Relaxed structures from a DFT study of interstitial H near the interface of amorphous HfO2 on amorphous Al2O3

They can include metastable forms and reference structures, such as a clean host or a free molecule. Learned potentials proposed many of the starting structures, and made any amorphous part.

A periodic cell (Al52HHf40O158, net moment 1 μB), relaxed in r2SCAN:
251
Lattice="11 0 0 0 11 0 0 0 23.3476" pbc="T T T"
Al 3.381 7.085 0.074
O 0.746 4.497 0.164
Hf 4.689 2.209 0.344
Hf 0.056 6.526 0.299
O 7.223 7.426 0.391
Hf 1.221 9.422 0.362
O 9.66 3.104 0.513
O 2.407 0.112 0.57
O 3.731 5.373 0.657
Hf 8.186 1.836 0.778
H 5.724 7.62 0.765
Hf 8.122 9.065 1.038
Hf 4.524 10.017 1.005
O 4.782 7.724 1.137
O 1.863 7.58 1.239
O 10.11 8.282 1.157
O 8.695 0.01 1.443
O 7.347 5.094 1.61
O 0.967 1.913 1.685
O 6.352 9.881 1.744
O 4.391 1.038 1.928
O 5.035 3.519 1.899
O 10.136 5.619 2.014
Hf 0.03 3.751 2.147
Hf 5.068 5.472 2.274
O 0.94 9.754 2.439
O 7.126 1.803 2.577
Hf 2.36 0.712 2.74
O 3.461 9.867 2.713
O 1.606 4.449 3.02
Hf 10.406 8.475 3.205
O 8.336 9.026 3.163
Hf 8.374 5.271 3.324
O 3.578 6.511 3.299
Hf 2.517 8.176 3.328
Hf 7.271 10.938 3.443
O 9.517 3.499 3.53
Hf 5.363 2.404 3.607
O 6.478 6.415 3.579
O 0.837 7.252 3.874
O 3.46 1.861 4.066
O 4.548 4.454 4.204
O 9.29 6.98 4.161
O 7.047 3.932 4.347
O 1.274 0.817 4.432
O 8.969 0.586 4.501
Hf 2.57 5.111 4.581
Hf 7.38 7.915 4.763
O 6.298 9.702 4.788
O 10.658 9.228 5.046
Hf 8.417 2.522 5.067
O 6.545 1.522 5.199
O 3.038 8.505 5.205
Hf 10.746 0.172 5.513
O 1.86 3.483 5.515
Hf 5.752 5.486 5.64
O 7.736 6.019 5.756
O 5.637 7.494 5.867
O 4.174 0.254 6.027
Hf 10.618 7.18 6.032
Hf 2.63 1.613 6.055
O 10.109 5.119 6.097
O 1.425 6.055 6.056
Hf 4.623 9.278 6.069
O 10.316 2.125 6.206
O 8.482 8.597 6.247
O 3.865 5.547 6.638
O 1.419 0.043 6.834
O 4.363 2.825 6.752
O 8.142 3.204 6.918
Hf 0.656 4.13 7.021
Hf 5.645 1.249 7.186
O 0.948 8.208 7.318
O 9.892 10.654 7.426
Hf 8.464 5.143 7.495
O 7.702 0.859 7.591
O 6.337 5.014 7.558
Hf 7.918 9.863 7.596
Hf 2.593 6.96 7.691
O 5.865 10.122 7.665
O 1.67 2.462 7.806
O 9.645 6.944 7.829
O 3.733 8.69 7.913
Hf 9.409 1.832 8.107
O 10.097 3.837 8.422
Hf 4.711 4.143 8.363
O 1.509 5.342 8.408
Hf 0.656 9.95 8.357
O 3.869 0.824 8.606
O 5.882 2.502 8.817
O 4.09 5.966 9.269
O 0.013 0.869 9.359
O 8.391 9.241 9.365
O 8.405 5.52 9.54
Hf 4.309 9.98 9.45
Hf 2.217 1.681 9.604
O 3.215 3.543 9.68
O 2.136 10.373 9.739
Hf 9.448 7.358 9.848
O 2.169 7.328 9.908
O 10.988 8.732 9.911
O 8.847 2.23 9.998
O 5.809 8.505 10.023
Hf 2.18 5.263 10.309
O 5.91 0.034 10.36
O 0.804 3.792 10.545
Hf 9.599 4.087 10.527
Hf 5.561 2.03 10.786
O 5.594 4.063 10.838
Hf 4.585 7.146 10.858
O 10.56 6.074 10.999
Hf 7.26 9.654 11.062
O 3.718 1.478 11.21
O 3.649 8.955 11.216
Hf 10.217 0.86 11.289
Hf 1.533 8.9 11.34
O 8.409 7.911 11.493
O 1.296 1.463 11.587
O 8.287 0.287 11.752
O 8.274 4.473 12.049
O 3.228 5.997 11.992
O 6.173 6.538 12.027
O 10.18 2.719 12.111
Al 6.537 4.789 12.066
O 10.996 10.13 12.091
Al 0.889 3.189 12.22
O 6.475 2.079 12.63
Al 2.757 1.216 12.712
Al 10.763 6.297 12.764
O 1.132 7.471 12.829
Al 7.517 7.369 12.968
O 6.842 9.126 12.99
O 0.668 4.794 13.083
O 2.144 10.459 13.192
Al 8.129 1.353 13.294
O 2.271 2.929 13.342
O 4.251 0.657 13.641
O 9.093 6.364 13.563
Al 2.758 6.628 13.623
O 9.835 0.74 13.669
O 6.601 4.608 13.851
Al 0.355 10.676 13.855
Al 8.389 4.558 13.969
O 3.558 8.212 13.989
Al 5.637 1.572 14.138
O 8.642 2.82 14.278
Al 3.587 10.029 14.25
O 7.03 0.504 14.502
O 4.381 5.88 14.463
Al 1.544 4.095 14.665
O 6.77 7.311 14.725
Al 6.846 9.742 14.657
O 0.888 1.209 14.856
Al 10.234 2.122 14.889
Al 4.916 7.545 15.004
Al 5.39 4.62 15.109
O 1.96 5.848 15.067
O 10.851 9.634 15.195
O 10.85 3.816 15.325
O 5.195 9.512 15.289
O 5.231 2.814 15.354
O 8.248 9.185 15.588
O 8.441 5.205 15.781
O 3.066 10.793 15.773
Al 8.23 7.303 15.863
Al 2.203 1.337 16.026
O 2.413 3.196 15.979
O 10.004 7.078 16.197
O 9.676 1.212 16.302
Al 9.354 10.413 16.324
Al 10.263 5.182 16.427
Al 0.086 8.449 16.488
O 4.331 7.355 16.669
Al 2.284 6.253 16.807
O 5.857 4.893 16.858
Al 4.366 10.293 16.983
Al 5.513 2.398 17.123
O 1.646 7.916 17.159
O 5.296 0.731 17.294
O 7.258 2.846 17.331
Al 7.642 4.658 17.305
O 0.737 5.503 17.358
Al 8.53 1.654 17.533
O 7.388 7.175 17.466
O 10.372 9.688 17.612
O 8.036 10.974 17.576
O 2.474 1.54 17.738
Al 2.535 3.382 17.773
Al 5.641 7.62 17.798
O 9.6 4.377 17.92
O 3.199 5.173 17.889
O 5.566 9.339 18.02
O 2.992 10.052 18.202
O 4.409 3.156 18.382
Al 4.909 4.976 18.431
Al 2.148 8.642 18.7
Al 6.93 10.227 18.684
O 1.173 3.545 18.961
Al 0.16 5.059 19.039
O 7.628 5.129 19.042
O 9.161 2.058 19.099
Al 2.704 0.494 19.239
O 5.324 6.581 19.155
Al 8.06 6.971 19.24
Al 10.721 10.362 19.211
O 9.784 6.846 19.497
O 7.74 8.864 19.491
O 0.882 0.614 19.553
Al 8.825 3.84 19.559
O 0.695 8.97 19.677
O 1.15 6.226 20.005
O 3.069 7.903 19.982
O 6.735 0.419 20.062
Al 1.013 2.29 20.197
O 5.353 4.427 20.234
O 2.767 1.98 20.275
Al 3.988 3.204 20.37
O 9.488 10.807 20.353
Al 8.291 1.285 20.491
O 10.25 4.242 20.55
Al 0.044 7.537 20.478
O 3.781 10.619 20.551
O 7.827 3.029 20.805
Al 2.72 6.284 20.827
Al 5.762 6.081 20.942
O 7.3 6.976 20.94
Al 5.313 0.268 21.205
O 3.007 4.501 21.166
Al 7.315 8.703 21.205
Al 4.009 8.863 21.167
O 5.08 2.223 21.395
O 5.709 9.345 21.477
Al 6.399 3.485 21.618
O 4.353 6.915 21.734
O 0.468 2.406 21.906
Al 9.61 10.682 22.095
O 0.146 8.063 22.2
O 8.54 1.056 22.269
Al 10.369 3.885 22.344
O 6.442 5.093 22.342
O 8.47 9.367 22.379
O 1.985 6.317 22.487
O 9.442 5.57 22.76
O 3.178 8.928 22.84
Al 2.507 4.525 22.937
O 0.139 10.935 22.89
O 5.184 0.333 22.984
O 2.803 2.747 23.23
Al 1.319 1.505 23.282
O 6.628 2.706 23.265
Al 7.726 5.778 23.339

A periodic cell (Al52HHf40O158, net moment 1 μB), relaxed in r2SCAN:
251
Lattice="11 0 0 0 11 0 0 0 23.3476" pbc="T T T"
Al 7.699 5.693 0.023
O 0.75 4.637 0.099
Hf 10.88 6.689 0.215
O 2.492 0.545 0.41
Hf 4.746 2.279 0.453
O 9.724 3.036 0.525
O 3.769 5.611 0.564
Hf 1.432 9.83 0.601
O 6.872 7.146 0.695
Hf 8.175 1.865 0.905
O 9.681 8.127 1.116
Hf 4.722 10.037 1.059
Hf 7.728 8.951 1.233
O 1.312 7.862 1.321
O 4.354 7.885 1.415
O 8.294 10.957 1.515
O 7.494 4.936 1.631
O 1.129 2.157 1.723
O 5.061 3.777 1.949
Hf 5.38 5.891 1.904
O 4.525 1.11 2.04
O 10.195 5.719 1.98
Hf 0.098 3.911 2.169
O 3.049 9.964 2.308
O 0.527 10.204 2.37
O 6.103 9.777 2.479
O 7.168 1.881 2.707
Hf 2.429 0.913 2.789
Hf 10.661 8.438 2.989
O 1.645 4.569 3.085
Hf 2.903 8.036 3.115
O 8.447 9.12 3.254
Hf 8.45 5.324 3.354
O 3.934 6.332 3.392
O 9.596 3.551 3.512
O 6.657 6.54 3.507
Hf 7.401 10.986 3.572
Hf 5.402 2.722 3.686
O 1.196 7.353 3.85
O 9.467 7.008 4.128
O 3.595 1.902 4.151
O 7.129 4.025 4.378
O 9.097 0.67 4.473
O 1.386 0.941 4.479
O 4.581 4.28 4.645
Hf 2.673 5.17 4.666
Hf 7.593 7.972 4.806
O 3.441 8.848 4.787
O 10.771 9.205 4.908
O 6.551 1.564 5.123
Hf 8.507 2.592 5.056
O 6.812 9.889 5.325
Hf 10.86 0.112 5.434
O 1.981 3.51 5.58
Hf 5.764 5.614 5.659
O 7.798 6.07 5.749
O 5.819 7.647 5.833
O 10.064 5.01 6
Hf 10.616 7.2 5.977
O 4.283 0.305 6.085
O 1.359 6.007 6.074
Hf 2.707 1.646 6.15
O 10.366 2.144 6.193
Hf 4.728 9.32 6.16
O 8.791 8.437 6.326
O 3.846 5.992 6.437
O 1.482 0.023 6.82
O 8.114 3.171 6.921
O 4.413 2.848 7.02
Hf 0.634 4.113 6.977
Hf 5.725 1.272 7.212
O 0.986 8.235 7.25
O 9.934 10.64 7.329
Hf 7.925 9.847 7.408
O 7.774 0.835 7.513
O 6.303 5.042 7.523
Hf 8.489 5.109 7.456
Hf 2.547 6.94 7.703
O 1.634 2.429 7.833
O 9.814 6.76 7.84
O 3.715 8.704 7.849
O 5.878 10.178 7.832
Hf 9.473 1.789 8.068
Hf 0.66 9.943 8.327
O 10.095 3.815 8.405
O 1.538 5.287 8.4
O 3.868 0.82 8.675
Hf 4.938 4.046 8.66
O 6.046 2.35 8.961
O 8.345 9.166 9.228
O 0 0.804 9.347
O 4.132 5.906 9.293
O 8.371 5.479 9.506
Hf 4.289 9.957 9.452
Hf 2.21 1.671 9.622
O 3.219 3.51 9.687
O 2.123 10.339 9.734
Hf 9.452 7.317 9.781
O 2.216 7.293 9.915
O 10.992 8.686 9.867
O 8.893 2.18 9.971
O 5.778 8.449 10.019
Hf 2.185 5.202 10.29
O 0.801 3.741 10.54
Hf 9.581 4.054 10.498
O 5.826 10.93 10.504
O 5.61 3.985 10.793
Hf 5.575 1.882 10.892
Hf 4.529 7.135 10.87
O 10.538 6.029 10.97
Hf 7.279 9.571 10.986
O 3.618 8.944 11.239
Hf 10.186 0.843 11.273
O 3.691 1.491 11.261
Hf 1.507 8.878 11.326
O 8.4 7.847 11.44
O 1.265 1.423 11.596
O 8.25 0.256 11.722
O 8.237 4.416 12.025
Al 6.509 4.75 12.049
O 3.208 5.931 12.001
O 6.142 6.488 12.01
O 10.152 2.695 12.109
O 10.965 10.092 12.073
Al 0.859 3.156 12.222
Al 2.72 1.183 12.737
O 6.456 2.044 12.699
Al 10.733 6.256 12.734
O 1.103 7.433 12.808
Al 7.502 7.32 12.929
O 6.866 9.072 12.949
O 0.639 4.762 13.079
O 2.108 10.426 13.207
Al 8.104 1.284 13.303
O 2.226 2.887 13.362
O 9.058 6.309 13.538
Al 2.713 6.583 13.61
O 4.226 0.613 13.657
O 9.807 0.696 13.663
O 6.567 4.562 13.836
Al 0.319 10.632 13.844
Al 8.357 4.5 13.945
O 3.518 8.161 13.989
Al 5.619 1.496 14.195
O 8.607 2.766 14.279
Al 3.556 9.982 14.255
O 7.015 0.42 14.509
O 4.352 5.825 14.479
Al 6.82 9.65 14.63
Al 1.509 4.058 14.665
O 6.734 7.282 14.706
O 0.847 1.159 14.878
Al 10.198 2.073 14.896
Al 4.876 7.493 15
Al 5.37 4.566 15.11
O 1.924 5.811 15.06
O 10.798 9.587 15.176
O 10.815 3.767 15.312
O 5.163 9.462 15.277
O 5.222 2.76 15.381
O 8.207 9.125 15.604
O 8.399 5.146 15.78
O 3.039 10.76 15.782
Al 8.181 7.246 15.861
Al 2.169 1.306 16.036
O 2.384 3.164 15.983
O 9.957 7.026 16.176
O 9.624 1.166 16.311
Al 9.305 10.367 16.317
Al 10.213 5.12 16.407
Al 0.031 8.404 16.464
O 4.28 7.315 16.668
Al 2.245 6.217 16.795
O 5.842 4.821 16.866
Al 4.33 10.271 16.994
O 1.6 7.886 17.138
Al 5.487 2.363 17.156
O 5.279 0.691 17.308
Al 7.628 4.564 17.315
O 0.689 5.456 17.328
O 7.239 2.767 17.396
O 7.32 7.106 17.457
Al 8.515 1.58 17.584
O 10.35 9.67 17.6
O 8.014 10.903 17.606
O 2.447 1.525 17.75
Al 2.519 3.359 17.778
Al 5.587 7.582 17.795
O 9.555 4.232 17.895
O 3.166 5.149 17.887
O 5.513 9.299 18.029
O 2.95 10.074 18.219
O 4.379 3.131 18.394
Al 4.879 4.93 18.429
Al 2.096 8.66 18.649
Al 6.88 10.181 18.7
O 1.134 3.515 18.937
Al 0.102 4.997 18.988
O 7.598 5.019 19.062
O 9.178 1.901 19.174
O 5.302 6.534 19.156
O 9.716 6.683 19.242
Al 7.97 6.873 19.215
Al 10.68 10.368 19.204
Al 2.668 0.533 19.263
O 7.679 8.777 19.49
O 0.835 0.62 19.583
Al 8.808 3.721 19.581
O 0.63 8.932 19.627
O 3.021 7.963 19.949
O 1.093 6.201 19.952
O 6.744 0.389 20.075
Al 0.95 2.308 20.218
Al 10.897 7.446 20.22
O 2.71 2.043 20.311
O 5.34 4.391 20.257
Al 3.932 3.253 20.468
O 10.247 4.172 20.537
O 9.479 10.572 20.477
Al 8.342 1.11 20.592
O 3.75 10.726 20.55
Al 2.644 6.394 20.79
O 7.889 2.916 20.905
Al 5.706 6.045 20.962
O 7.264 6.91 20.968
Al 3.933 8.98 21.117
Al 5.312 0.305 21.238
O 2.971 4.651 21.163
Al 7.173 8.646 21.185
O 5.628 9.392 21.358
O 5.053 2.238 21.457
Al 6.42 3.436 21.636
O 4.358 7.01 21.686
O 10.497 7.946 21.854
O 0.507 2.444 21.961
Al 9.853 9.63 21.968
O 8.29 0.874 22.389
Al 10.351 3.907 22.373
O 6.371 5.045 22.384
O 1.94 6.612 22.476
O 8.185 9.286 22.489
H 8.054 10.941 22.584
O 9.35 5.485 22.743
O 3.208 9.059 22.823
O 0.04 10.498 22.827
Al 2.52 4.788 22.94
O 5.312 0.375 23.036
Al 1.556 1.972 23.327
O 6.653 2.738 23.344
O 2.964 3.077 23.253
Al 3.483 7.282 23.29

A periodic cell (Al52HHf40O158, net moment 1 μB), relaxed in r2SCAN:
251
Lattice="11 0 0 0 11 0 0 0 23.3476" pbc="T T T"
Al 7.72 5.684 0.046
O 0.765 4.617 0.113
Hf 10.932 6.653 0.208
O 2.465 0.438 0.403
Hf 4.772 2.309 0.471
O 3.847 5.565 0.542
Hf 1.321 9.764 0.538
O 9.737 3.029 0.562
O 6.897 7.161 0.695
Hf 8.2 1.811 0.801
Hf 4.566 10.074 1.041
Hf 7.851 8.923 1.14
O 9.683 8.055 1.186
O 1.3 7.829 1.382
O 4.339 7.88 1.429
O 8.434 10.922 1.44
O 1.117 2.11 1.697
O 7.455 4.951 1.655
Hf 5.4 5.867 1.92
O 4.437 1.096 2.015
O 5.073 3.756 1.964
O 10.15 5.64 2.044
Hf 0.071 3.864 2.187
O 6.169 9.805 2.171
O 2.995 9.933 2.334
O 0.484 10.172 2.324
O 7.079 1.785 2.596
Hf 2.373 0.884 2.779
Hf 10.668 8.394 3.009
O 1.646 4.524 3.08
Hf 2.877 7.986 3.099
O 8.415 9.089 3.211
Hf 8.463 5.292 3.374
O 3.916 6.294 3.379
O 6.626 6.509 3.541
Hf 7.404 10.947 3.491
O 9.582 3.502 3.554
Hf 5.384 2.681 3.693
O 1.185 7.308 3.896
O 3.567 1.868 4.148
O 9.453 7.005 4.146
O 9.062 0.631 4.45
O 7.116 3.971 4.364
O 1.341 0.927 4.474
O 4.568 4.253 4.643
Hf 2.659 5.142 4.658
Hf 7.569 7.954 4.787
O 3.444 8.806 4.765
O 10.763 9.19 4.914
O 6.536 1.542 5.107
Hf 8.476 2.549 5.076
O 6.678 9.851 5.138
Hf 10.828 0.098 5.442
O 1.96 3.491 5.583
Hf 5.76 5.591 5.654
O 7.803 6.03 5.728
O 5.835 7.619 5.893
O 10.079 5.02 6.025
Hf 10.625 7.187 5.982
O 4.263 0.289 6.092
Hf 2.688 1.626 6.139
O 1.366 5.994 6.09
Hf 4.728 9.303 6.122
O 10.341 2.108 6.197
O 8.741 8.465 6.303
O 3.847 5.963 6.441
O 1.469 0.009 6.812
O 8.114 3.169 6.932
O 4.407 2.836 7.013
Hf 0.643 4.11 6.996
Hf 5.713 1.259 7.202
O 0.99 8.223 7.256
O 9.933 10.62 7.352
O 7.776 0.821 7.465
O 6.31 5.032 7.524
Hf 8.488 5.108 7.458
Hf 7.931 9.827 7.457
Hf 2.562 6.931 7.703
O 1.633 2.416 7.838
O 9.781 6.795 7.836
O 3.718 8.698 7.84
O 5.893 10.159 7.794
Hf 9.465 1.78 8.075
Hf 0.667 9.932 8.331
O 10.096 3.804 8.41
O 1.531 5.291 8.415
Hf 4.939 4.037 8.648
O 3.88 0.81 8.676
O 6.05 2.342 8.948
O 4.137 5.898 9.288
O 8.371 9.19 9.259
O 0.002 0.799 9.354
Hf 4.294 9.944 9.437
O 8.383 5.476 9.51
Hf 2.217 1.661 9.624
O 3.223 3.504 9.685
O 2.131 10.338 9.732
Hf 9.461 7.311 9.795
O 2.236 7.292 9.923
O 0.006 8.676 9.876
O 8.886 2.174 9.979
O 5.791 8.446 10.012
Hf 2.196 5.196 10.297
O 0.806 3.742 10.544
Hf 9.585 4.048 10.503
O 5.84 10.93 10.478
O 5.621 3.98 10.784
Hf 5.583 1.879 10.882
Hf 4.536 7.133 10.861
O 10.542 6.026 10.977
Hf 7.278 9.578 11.003
O 3.632 8.948 11.233
Hf 10.195 0.837 11.28
O 3.701 1.488 11.26
Hf 1.521 8.878 11.331
O 8.398 7.848 11.44
O 1.274 1.423 11.6
O 8.256 0.255 11.732
O 8.243 4.42 12.03
Al 6.512 4.744 12.049
O 3.219 5.932 12.001
O 6.145 6.484 12.008
O 10.161 2.694 12.111
O 10.977 10.091 12.08
Al 0.868 3.157 12.224
Al 2.729 1.187 12.74
O 6.466 2.049 12.691
Al 10.741 6.26 12.739
O 1.112 7.434 12.807
Al 7.502 7.32 12.927
O 6.863 9.077 12.952
O 0.647 4.766 13.08
O 2.121 10.428 13.215
Al 8.116 1.291 13.307
O 2.242 2.898 13.358
O 9.063 6.321 13.537
Al 2.725 6.588 13.609
O 4.239 0.616 13.651
O 9.819 0.701 13.663
O 6.565 4.55 13.838
Al 8.359 4.507 13.949
Al 0.331 10.635 13.851
O 3.529 8.168 13.982
Al 5.627 1.506 14.185
O 8.619 2.773 14.28
Al 3.572 9.99 14.261
O 7.02 0.431 14.51
O 4.359 5.826 14.466
Al 6.827 9.662 14.632
Al 1.519 4.073 14.665
O 6.741 7.287 14.696
O 0.867 1.173 14.865
Al 10.216 2.087 14.888
Al 4.885 7.495 14.99
Al 5.363 4.561 15.11
O 1.935 5.825 15.061
O 10.816 9.604 15.195
O 10.826 3.782 15.315
O 5.171 9.469 15.278
O 5.216 2.747 15.394
O 8.221 9.141 15.595
O 8.41 5.164 15.764
Al 8.197 7.261 15.838
O 3.062 10.788 15.787
Al 2.173 1.325 16.037
O 2.392 3.177 15.983
O 9.968 7.041 16.179
O 9.661 1.183 16.306
Al 9.313 10.385 16.329
Al 10.234 5.146 16.409
Al 0.036 8.421 16.489
O 4.274 7.312 16.653
Al 2.271 6.244 16.796
O 5.835 4.846 16.854
Al 4.31 10.284 17.019
Al 5.497 2.356 17.172
O 1.607 7.904 17.153
Al 7.621 4.603 17.292
O 0.712 5.478 17.332
O 5.308 0.677 17.393
O 7.243 2.8 17.359
O 7.326 7.128 17.425
Al 8.535 1.629 17.551
O 10.341 9.678 17.621
O 8.002 10.961 17.568
O 2.456 1.539 17.752
Al 2.519 3.38 17.776
Al 5.59 7.591 17.773
O 9.566 4.301 17.895
O 3.177 5.158 17.888
O 5.481 9.299 18.027
O 2.923 10.077 18.232
O 4.39 3.142 18.401
Al 4.888 4.949 18.428
Al 6.824 10.269 18.637
Al 2.071 8.659 18.686
O 1.145 3.539 18.945
Al 0.122 5.042 19.003
O 7.593 5.077 19.029
O 9.167 1.995 19.131
O 5.306 6.56 19.14
Al 7.998 6.923 19.171
Al 10.665 10.358 19.242
Al 2.655 0.534 19.267
O 9.736 6.744 19.301
O 7.663 8.849 19.404
O 0.824 0.627 19.587
Al 8.808 3.794 19.56
O 0.624 8.944 19.671
O 1.103 6.228 19.973
O 3.028 7.962 19.965
O 6.698 0.432 20.068
Al 0.944 2.321 20.213
O 2.711 2.033 20.314
O 5.324 4.431 20.254
Al 10.904 7.479 20.346
Al 3.922 3.266 20.444
O 9.39 10.694 20.386
Al 8.281 1.235 20.525
O 10.247 4.183 20.547
O 3.792 10.705 20.545
O 7.803 2.99 20.806
Al 2.648 6.385 20.808
Al 5.75 6.09 20.93
O 7.298 6.967 20.913
Al 7.3 8.7 21.108
Al 3.955 8.963 21.122
Al 5.297 0.385 21.242
O 2.969 4.636 21.172
O 5.694 9.382 21.414
O 5.037 2.273 21.452
Al 6.39 3.494 21.616
O 4.404 7.038 21.678
O 0.516 2.446 21.958
O 10.689 7.845 22.018
Al 9.473 10.502 22.142
O 8.524 0.991 22.3
Al 10.361 3.896 22.388
O 6.404 5.098 22.359
O 2.019 6.567 22.524
O 8.248 9.271 22.471
O 9.353 5.443 22.778
O 3.209 9.038 22.821
O 0.027 10.662 22.809
H 5.843 9.145 22.931
O 5.285 0.395 23.036
Al 2.541 4.751 22.956
Al 1.551 1.892 23.307
O 6.673 2.748 23.285
O 2.961 3.022 23.265
Al 3.544 7.248 23.285
